Relaxed crystal structures

ZnSnAsP (I212121), relaxed in r2SCAN:
{"group": "I2_12_12_1", "cell": {"a": 5.737, "b": 5.766, "c": 11.557}, "sites": [["Zn", "4c", 0, 0.25, 0.1164], ["Sn", "4c", 0, 0.25, 0.6236], ["As", "4a", 0.779, 0, 0.25], ["P", "4b", 0.25, 0.0169, 0]]}

MgHgSn2P4 (I-4), relaxed in r2SCAN:
{"group": "I-4", "cell": {"a": 5.91, "c": 11.549}, "sites": [["Mg", "2a", 0, 0, 0], ["Hg", "2c", 0, 0.5, 0.25], ["Sn", "2b", 0, 0, 0.5], ["Sn", "2d", 0, 0.5, 0.75], ["P", "8g", 0.2451, 0.2527, 0.6237]]}

MgSnP2 (I-42d), relaxed in r2SCAN:
{"group": "I-42d", "cell": {"a": 5.901, "c": 11.496}, "sites": [["Mg", "4a", 0, 0, 0], ["Sn", "4b", 0, 0, 0.5], ["P", "8d", 0.2537, 0.25, 0.125]]}

Cd2Si2AsP3 (C2), relaxed in r2SCAN:
{"group": "C2", "cell": {"a": 12.007, "b": 5.73, "c": 5.77, "beta": 118.15}, "sites": [["Cd", "4c", 0.1289, 0, 0.8713], ["Si", "4c", 0.1271, 0.4871, 0.3822], ["As", "2a", 0, 0.7016, 0], ["P", "2b", 0, 0.2861, 0.5], ["P", "4c", 0.2497, 0.2394, 0.2969]]}

ZnSnAsP (Cc), relaxed in r2SCAN:
{"group": "Cc", "cell": {"a": 8.142, "b": 8.142, "c": 7.06, "beta": 125.24}, "sites": [["Zn", "4a", 0.993, 0.115, 0], ["Sn", "4a", 0.5051, 0.1284, -0.0003], ["As", "4a", 0.3631, 0.1383, 0.2498], ["P", "4a", 0.3856, 0.6156, 0.2497]]}
